Relaxed crystal structures

Ti4MnCo3 (Im-3m), relaxed in r2SCAN:
{"group": "Im-3m", "cell": {"a": 5.952}, "sites": [["Mn", "2a", 0, 0, 0], ["Co", "6b", 0, 0.5, 0.5], ["Ti", "8c", 0.25, 0.25, 0.25]]}

Cr3MnSi4 (R3), relaxed in r2SCAN:
{"group": "R3", "cell": {"a": 6.494, "c": 7.936}, "sites": [["Mn", "3a", 0, 0, 0.137], ["Cr", "9b", 0.3506, 0.4243, 0.2866], ["Si", "3a", 0, 0, 0.8443], ["Si", "9b", 0.9605, 0.2307, 0.3851]]}

V4MnFe3 (Im-3m), relaxed in r2SCAN:
{"group": "Im-3m", "cell": {"a": 5.927}, "sites": [["Mn", "2a", 0, 0, 0], ["Fe", "6b", 0, 0.5, 0.5], ["V", "8c", 0.25, 0.25, 0.25]]}

V4MnCo3 (Im-3m), relaxed in r2SCAN:
{"group": "Im-3m", "cell": {"a": 5.762}, "sites": [["Mn", "2a", 0, 0, 0], ["Co", "6b", 0, 0.5, 0.5], ["V", "8c", 0.25, 0.25, 0.25]]}

V4MnFe3 (P4/mmm), relaxed in r2SCAN:
{"group": "P4/mmm", "cell": {"a": 2.922, "c": 11.616}, "sites": [["Mn", "1a", 0, 0, 0], ["V", "2h", 0.5, 0.5, 0.1244], ["V", "2g", 0, 0, 0.2589], ["Fe", "2h", 0.5, 0.5, 0.3775], ["Fe", "1b", 0, 0, 0.5]]}

V4MnFe3 (P-4m2), relaxed in r2SCAN:
{"group": "P-4m2", "cell": {"a": 4.6, "c": 4.745}, "sites": [["Mn", "1a", 0, 0, 0], ["Fe", "1d", 0, 0, 0.5], ["Fe", "2g", 0, 0.5, 0.7454], ["V", "4k", 0.2496, 0.5, 0.2487]]}
